Relaxed structures from a DFT study of Be on In's site at the In core of the 30° Shockley partial in InP (F-43m)

They can include metastable forms and reference structures, such as a clean host or a free molecule. Learned potentials proposed many of the starting structures, and made any amorphous part.

Carriers that the clean core traps (288 In and 288 P atoms, charge +2), relaxed in r2SCAN:
576
Lattice="22.3452 -20.4671 0.9988 21.172 20.4671 -0.9253 0 0 16.707" pbc="T T T"
P 13.007 9.784 -0.399
P 27.513 9.78 -0.254
In 15.433 10.629 -0.278
In 29.909 10.641 -0.345
P 15.463 13.197 -0.261
P 17.895 6.387 -0.224
P 25.142 6.373 -0.187
In 20.312 7.226 -0.186
In 27.541 7.23 -0.24
P 20.285 9.782 -0.208
In 22.697 10.628 -0.201
P 22.699 13.184 -0.168
In 17.891 14.039 -0.182
In 25.105 14.035 -0.201
P 22.809 2.965 -0.097
In 17.969 3.835 -0.149
In 25.207 3.82 -0.114
P 17.961 16.6 -0.097
P 25.129 16.59 -0.122
In 20.388 17.468 -0.071
In 15.861 0.441 0.039
In 22.945 0.413 0.036
P 13.524 -0.48 0.142
In 20.703 -2.984 0.176
In 13.55 -3.034 0.293
In 27.98 -3 0.264
P 30.525 -7.242 0.404
P 32.976 -3.766 0.407
In 11.177 -6.565 0.481
In 32.945 -6.355 0.501
P 11.227 -4.051 0.492
P 8.739 -7.287 0.616
In 6.347 -3.008 0.734
In 35.417 -2.936 0.836
P 6.391 -0.445 0.866
In 4.058 0.467 0.983
P 42.937 -0.438 1.076
In 40.544 0.428 1.133
P 35.589 -0.388 1.217
P 4.407 3 1.239
In 6.861 3.829 1.303
P 6.921 6.385 1.421
In 35.925 3.903 1.508
P 9.974 -0.638 1.631
P 35.972 6.446 1.551
In 9.36 7.197 1.621
P 11.893 2.919 1.719
P 33.521 3.131 1.698
In 31.136 7.304 1.719
P 31.131 9.842 1.733
In 11.794 10.658 1.672
In 14.303 3.823 1.848
P 14.245 6.38 1.768
P 28.76 6.392 1.84
P 16.653 9.786 1.82
In 26.309 10.63 1.843
In 28.809 3.838 1.924
P 21.525 6.376 1.91
In 16.668 7.226 1.853
In 23.934 7.224 1.903
P 23.904 9.779 1.885
In 19.074 10.63 1.878
P 19.092 13.19 1.909
P 26.305 13.184 1.873
In 21.507 14.043 1.928
P 31.259 -0.462 2.034
P 19.186 2.975 1.961
P 26.423 2.966 1.978
In 21.596 3.821 1.982
P 21.565 16.602 2.013
In 23.978 17.468 1.991
P 24.168 -0.447 2.132
In 12.244 0.408 2.144
In 19.354 0.427 2.143
In 26.557 0.415 2.117
In 21.938 -16.618 2.236
P 16.953 -0.426 2.19
P 19.525 -17.483 2.279
P 22.005 -14.062 2.328
In 24.423 -13.213 2.338
In 21.994 -6.394 2.343
P 21.926 -3.839 2.27
In 17.105 -2.978 2.302
In 24.335 -2.998 2.284
In 33.498 0.665 2.328
In 17.207 -13.182 2.391
P 24.443 -10.655 2.372
P 17.203 -10.633 2.421
In 19.613 -9.789 2.373
In 26.864 -9.816 2.421
P 26.853 -7.255 2.393
P 19.583 -7.236 2.358
In 14.754 -6.398 2.446
P 29.226 -3.851 2.376
P 14.711 -3.844 2.408
In 31.639 -2.972 2.421
In 29.272 -6.413 2.472
In 9.962 -3.102 2.474
P 31.727 -10.693 2.568
In 12.376 -9.808 2.565
P 12.358 -7.262 2.606
P 34.164 -7.23 2.613
In 7.533 -6.437 2.713
In 36.597 -6.408 2.818
P 7.559 -3.887 2.772
In 7.821 0.427 2.799
P 36.66 -3.842 2.899
In 39.109 -3.012 2.998
P 2.968 -0.44 3.088
In 0.582 0.436 3.136
P 39.358 -0.459 3.207
In 36.976 0.386 3.291
P 8.134 2.926 3.376
P 37.1 2.963 3.548
In 10.592 3.72 3.747
P 10.584 6.304 3.731
In 34.777 7.283 3.656
In 32.376 3.996 3.819
P 32.35 6.519 3.8
In 13.001 7.205 3.838
P 13.007 9.78 3.778
In 29.923 10.665 3.834
In 27.551 7.242 3.931
P 27.525 9.795 3.923
In 15.432 10.627 3.899
P 15.458 13.193 3.915
P 15.527 2.97 3.974
P 30.04 2.969 3.988
In 17.953 3.818 4.033
P 17.888 6.375 3.955
P 25.152 6.379 3.99
In 20.306 7.223 3.991
P 20.285 9.781 3.969
In 22.699 10.634 3.975
P 22.713 13.194 4.007
In 17.884 14.034 3.999
In 25.123 14.053 3.975
P 22.818 2.969 4.079
In 25.215 3.825 4.059
P 17.948 16.594 4.09
P 25.187 16.614 4.054
In 20.371 17.46 4.111
P 27.744 -0.456 4.231
P 20.588 -0.437 4.222
In 15.664 0.425 4.24
In 22.979 0.419 4.216
In 30.126 0.396 4.167
P 23.13 -17.476 4.321
In 25.553 -16.614 4.333
In 18.324 -16.619 4.376
P 25.629 -14.058 4.43
In 20.803 -13.204 4.422
P 23.207 -7.244 4.439
In 18.38 -6.39 4.45
P 25.562 -3.851 4.39
P 18.32 -3.838 4.384
In 20.721 -2.988 4.355
In 27.976 -3.003 4.436
P 13.224 -0.434 4.37
P 18.392 -14.061 4.462
In 28.054 -13.215 4.501
P 28.09 -10.652 4.52
P 20.814 -10.647 4.459
In 16.006 -9.79 4.521
In 23.229 -9.801 4.457
P 15.977 -7.242 4.517
In 25.625 -6.408 4.469
In 13.477 -2.984 4.475
P 13.605 -10.647 4.617
In 30.518 -9.809 4.635
P 30.532 -7.232 4.576
P 32.988 -3.738 4.557
In 11.114 -6.353 4.668
In 32.949 -6.329 4.668
P 11.058 -3.764 4.686
P 8.733 -7.253 4.795
In 6.433 -3.001 4.903
In 35.457 -2.985 4.996
P 6.73 -0.441 4.993
In 4.285 0.426 5.129
In 33.601 0.657 5.138
P 42.889 -0.447 5.271
In 40.512 0.432 5.329
P 35.845 -0.475 5.428
P 4.443 2.98 5.405
In 6.883 3.812 5.46
P 6.932 6.375 5.584
In 35.963 3.915 5.65
P 35.986 6.455 5.728
In 9.364 7.198 5.789
In 11.794 10.661 5.844
P 11.841 2.885 5.926
P 33.581 3.106 5.87
P 14.23 6.357 5.949
In 31.137 7.307 5.901
P 31.131 9.845 5.913
In 14.273 3.792 6.036
In 28.813 3.838 6.05
P 28.761 6.393 6.013
In 16.656 7.214 6.029
P 16.648 9.777 5.996
In 26.307 10.625 6.017
P 19.19 2.976 6.135
P 21.526 6.377 6.084
In 23.934 7.224 6.074
P 23.902 9.778 6.06
In 19.07 10.625 6.054
P 19.093 13.186 6.085
P 26.298 13.177 6.055
In 21.509 14.043 6.101
P 31.498 -0.378 6.247
P 26.426 2.969 6.153
In 21.598 3.823 6.154
P 21.57 16.602 6.184
In 23.982 17.477 6.151
P 16.972 -0.435 6.287
P 24.171 -0.444 6.328
In 19.365 0.427 6.28
In 26.559 0.418 6.308
In 21.932 -16.612 6.414
P 19.519 -17.479 6.451
P 22.004 -14.056 6.504
In 24.42 -13.199 6.515
P 24.447 -10.642 6.548
P 19.585 -7.232 6.543
In 21.997 -6.392 6.525
P 14.711 -3.853 6.534
P 21.93 -3.837 6.457
P 29.26 -3.823 6.542
In 17.104 -2.986 6.458
In 24.34 -2.996 6.465
In 17.219 -13.176 6.562
P 17.208 -10.627 6.605
In 19.618 -9.785 6.553
In 26.87 -9.803 6.599
P 26.866 -7.24 6.568
In 14.76 -6.405 6.602
In 29.288 -6.391 6.642
In 31.675 -2.919 6.577
In 12.104 0.402 6.565
P 31.728 -10.692 6.741
In 12.376 -9.813 6.695
P 12.361 -7.269 6.694
P 34.162 -7.226 6.781
In 7.527 -6.45 6.905
In 9.927 -3.101 6.915
In 36.6 -6.426 7.003
P 7.528 -3.905 6.994
P 36.663 -3.863 7.089
In 39.104 -3.009 7.186
P 2.995 -0.427 7.185
In 7.679 0.444 7.225
In 0.6 0.436 7.269
P 39.356 -0.455 7.429
In 37 0.465 7.49
P 8.09 2.963 7.577
P 9.931 -0.628 7.739
P 37.123 3.01 7.723
In 34.772 7.308 7.819
In 10.561 3.74 7.943
In 32.36 3.943 7.932
P 10.575 6.319 7.91
P 32.364 6.478 7.968
In 12.996 7.21 8.014
P 13.006 9.785 7.952
In 29.909 10.642 8.016
P 15.555 2.975 8.147
P 17.894 6.388 8.13
In 27.542 7.23 8.102
P 20.283 9.783 8.146
P 27.513 9.781 8.099
In 15.434 10.623 8.079
P 15.465 13.19 8.099
P 30.016 3.006 8.158
In 17.966 3.837 8.204
In 25.208 3.823 8.229
P 25.143 6.375 8.166
In 20.311 7.227 8.166
In 22.696 10.629 8.151
P 22.698 13.185 8.186
In 17.892 14.036 8.177
In 25.104 14.036 8.152
P 25.129 16.59 8.233
In 30.189 0.462 8.273
P 22.81 2.967 8.256
P 17.961 16.599 8.268
In 20.39 17.467 8.29
P 20.545 -0.43 8.405
P 27.818 -0.442 8.394
In 15.859 0.442 8.392
In 22.948 0.416 8.396
P 23.137 -17.475 8.49
In 25.563 -16.616 8.493
In 20.705 -2.982 8.531
P 13.522 -0.48 8.495
In 18.358 -16.604 8.558
P 18.402 -14.05 8.64
P 25.632 -14.059 8.596
In 20.813 -13.197 8.601
P 20.823 -10.641 8.636
In 23.238 -9.795 8.636
P 23.22 -7.238 8.616
In 18.368 -6.383 8.628
In 25.637 -6.398 8.644
P 18.299 -3.828 8.562
P 25.584 -3.838 8.565
In 13.549 -3.034 8.647
In 28.002 -2.996 8.602
In 28.062 -13.227 8.668
P 28.091 -10.66 8.694
In 15.992 -9.781 8.696
P 15.959 -7.229 8.697
P 32.968 -3.757 8.73
P 13.579 -10.613 8.792
In 30.516 -9.815 8.81
P 30.526 -7.236 8.752
In 11.177 -6.564 8.835
In 32.945 -6.352 8.843
P 11.227 -4.051 8.846
P 8.739 -7.286 8.973
In 6.347 -3.007 9.088
In 35.418 -3.02 9.159
P 6.391 -0.444 9.222
In 4.058 0.468 9.341
P 35.72 -0.454 9.53
P 42.947 -0.44 9.451
In 40.56 0.431 9.515
P 4.407 3.001 9.594
In 6.86 3.829 9.656
In 35.993 3.937 9.822
P 6.921 6.386 9.775
In 33.554 0.677 9.933
P 35.98 6.467 9.892
P 9.974 -0.638 9.983
P 33.571 3.157 10.047
In 9.36 7.197 9.974
In 11.795 10.655 10.023
P 11.892 2.919 10.072
P 14.244 6.381 10.121
In 31.146 7.288 10.067
P 31.135 9.829 10.089
In 14.302 3.823 10.201
In 28.795 3.854 10.235
P 28.76 6.401 10.19
In 16.668 7.226 10.209
P 16.653 9.785 10.178
P 23.902 9.781 10.237
In 19.074 10.629 10.233
In 26.307 10.631 10.194
P 26.305 13.184 10.226
P 19.182 2.976 10.313
P 26.42 2.969 10.325
In 21.591 3.824 10.331
P 21.523 6.378 10.262
In 23.93 7.227 10.252
P 19.093 13.189 10.266
In 21.508 14.041 10.284
In 23.979 17.467 10.347
P 31.391 -0.435 10.449
P 21.567 16.6 10.372
P 16.948 -0.426 10.542
P 24.192 -0.441 10.484
In 12.244 0.409 10.498
In 19.347 0.428 10.495
In 26.586 0.419 10.46
P 19.534 -17.478 10.636
In 21.948 -16.614 10.593
P 21.935 -3.834 10.623
In 24.346 -2.994 10.635
P 22.009 -14.057 10.682
In 17.222 -13.172 10.736
In 24.428 -13.208 10.692
P 24.449 -10.648 10.725
In 19.619 -9.784 10.725
P 19.588 -7.231 10.711
P 26.863 -7.243 10.745
In 22 -6.389 10.696
P 29.252 -3.83 10.726
In 17.103 -2.979 10.655
P 17.207 -10.626 10.773
In 26.87 -9.807 10.774
In 14.754 -6.4 10.798
In 29.285 -6.402 10.822
P 14.71 -3.845 10.761
In 9.962 -3.102 10.828
In 31.681 -2.995 10.78
P 31.726 -10.692 10.92
In 12.376 -9.811 10.915
P 12.358 -7.266 10.96
P 34.161 -7.23 10.96
In 7.532 -6.434 11.067
P 7.559 -3.885 11.126
In 36.596 -6.418 11.177
In 7.823 0.428 11.153
P 36.647 -3.844 11.26
In 39.096 -3.012 11.355
P 2.971 -0.441 11.448
In 0.587 0.437 11.505
P 39.297 -0.447 11.572
In 36.942 0.481 11.649
P 8.135 2.927 11.729
P 37.106 3.021 11.905
In 34.783 7.277 12.007
In 10.593 3.72 12.1
P 10.585 6.305 12.084
P 32.364 6.475 12.148
P 13.006 9.782 12.131
In 32.325 3.95 12.156
In 13.001 7.206 12.192
In 29.922 10.664 12.184
P 15.527 2.97 12.327
P 29.992 3.004 12.34
P 17.887 6.374 12.309
P 25.147 6.382 12.34
In 20.305 7.222 12.345
In 27.543 7.247 12.28
P 20.286 9.78 12.323
P 27.523 9.798 12.274
In 15.43 10.631 12.256
In 22.699 10.633 12.329
P 15.455 13.2 12.277
In 25.124 14.051 12.329
P 22.812 2.97 12.427
In 17.952 3.817 12.387
In 25.205 3.83 12.404
P 22.715 13.192 12.362
In 17.883 14.037 12.353
P 17.941 16.6 12.444
P 25.19 16.612 12.408
In 30.142 0.469 12.514
In 20.367 17.461 12.466
P 27.786 -0.452 12.576
P 20.584 -0.438 12.569
In 15.662 0.425 12.594
In 22.974 0.42 12.555
P 23.132 -17.474 12.68
In 18.355 -16.601 12.734
In 25.556 -16.613 12.689
P 18.32 -3.839 12.736
P 25.575 -3.842 12.743
In 20.721 -2.989 12.705
P 13.222 -0.435 12.723
P 25.628 -14.057 12.785
P 18.394 -14.047 12.818
In 20.81 -13.197 12.776
P 20.817 -10.641 12.813
In 23.233 -9.796 12.81
P 23.213 -7.238 12.792
In 18.379 -6.392 12.802
In 25.632 -6.403 12.823
In 13.476 -2.985 12.828
In 27.993 -3.006 12.79
In 28.054 -13.216 12.855
P 28.088 -10.653 12.874
In 16.004 -9.793 12.874
P 15.976 -7.245 12.869
P 30.525 -7.236 12.932
P 32.97 -3.767 12.931
P 13.602 -10.654 12.969
In 30.515 -9.814 12.989
In 11.114 -6.355 13.021
In 32.947 -6.363 13.028
P 11.058 -3.766 13.039
P 8.733 -7.255 13.147
In 6.435 -3 13.257
P 6.735 -0.441 13.347
In 35.419 -3.009 13.351
In 4.292 0.426 13.484
P 42.861 -0.443 13.624
P 35.696 -0.441 13.719
In 40.479 0.437 13.69
P 4.445 2.98 13.76
In 6.885 3.813 13.814
P 6.933 6.375 13.938
In 35.983 3.932 14.029
P 35.976 6.464 14.091
In 9.365 7.197 14.143
In 33.537 0.678 14.242
P 33.559 3.161 14.245
In 31.137 7.297 14.247
In 11.795 10.656 14.201
P 11.842 2.885 14.28
P 14.231 6.358 14.303
P 31.132 9.835 14.257
In 14.274 3.793 14.391
In 28.777 3.859 14.43
P 21.526 6.375 14.438
P 28.753 6.405 14.364
In 16.657 7.214 14.384
In 23.933 7.223 14.43
P 16.649 9.778 14.35
P 23.902 9.776 14.414
In 19.071 10.625 14.407
In 26.307 10.624 14.372
P 19.093 13.186 14.436
P 26.299 13.176 14.409
P 19.19 2.974 14.487
P 26.405 2.968 14.499
In 21.598 3.822 14.508
In 21.51 14.042 14.454
P 21.572 16.602 14.534
In 23.984 17.477 14.503
P 16.971 -0.436 14.639
P 31.364 -0.446 14.636
In 19.364 0.425 14.631
In 26.541 0.417 14.64
P 24.157 -0.448 14.663
P 19.514 -17.477 14.815
In 21.932 -16.612 14.772
P 21.927 -3.839 14.808
In 17.103 -2.987 14.811
In 24.337 -2.999 14.816
P 22 -14.056 14.86
In 17.218 -13.175 14.922
In 24.418 -13.201 14.87
P 24.444 -10.644 14.902
In 19.616 -9.787 14.907
P 19.583 -7.234 14.896
P 26.86 -7.244 14.924
In 21.995 -6.394 14.877
P 14.711 -3.855 14.887
P 29.244 -3.835 14.91
In 12.105 0.402 14.919
P 17.204 -10.627 14.96
In 12.376 -9.818 15.05
In 26.867 -9.807 14.955
P 12.36 -7.274 15.047
In 14.759 -6.408 14.956
In 29.283 -6.405 15.005
In 31.673 -3.004 14.981
P 31.728 -10.693 15.095
P 34.161 -7.231 15.144
In 7.527 -6.45 15.257
P 7.529 -3.905 15.347
In 9.928 -3.101 15.268
In 36.591 -6.404 15.36
P 36.636 -3.831 15.455
In 39.087 -3.006 15.537
P 2.993 -0.428 15.533
In 0.598 0.436 15.613
In 7.682 0.445 15.579
P 39.273 -0.445 15.765
In 36.902 0.463 15.896
P 8.092 2.963 15.931
P 9.933 -0.629 16.094
P 37.097 3.01 16.1
In 34.765 7.304 16.198
In 10.562 3.74 16.297
P 10.576 6.319 16.264
P 32.35 6.488 16.321
In 32.32 3.957 16.364
In 12.997 7.21 16.369
P 15.557 2.974 16.501
P 29.981 3.003 16.509
P 27.74 -0.454 16.733
In 30.096 0.463 16.681
P 23.137 -17.477 16.844
In 25.563 -16.617 16.846
P 20.542 -0.433 16.754
In 18.338 -16.608 16.92
P 25.631 -14.061 16.95
P 18.297 -3.83 16.915
P 25.567 -3.848 16.919
P 18.393 -14.054 16.998
In 20.805 -13.202 16.957
In 28.061 -13.23 17.022
P 28.089 -10.663 17.048
P 20.817 -10.646 16.991
In 23.232 -9.801 16.99
P 23.211 -7.244 16.969
In 18.366 -6.385 16.982
In 25.628 -6.406 17.001
P 13.576 -10.616 17.149
In 15.989 -9.784 17.055
P 15.957 -7.231 17.051
In 30.515 -9.819 17.165
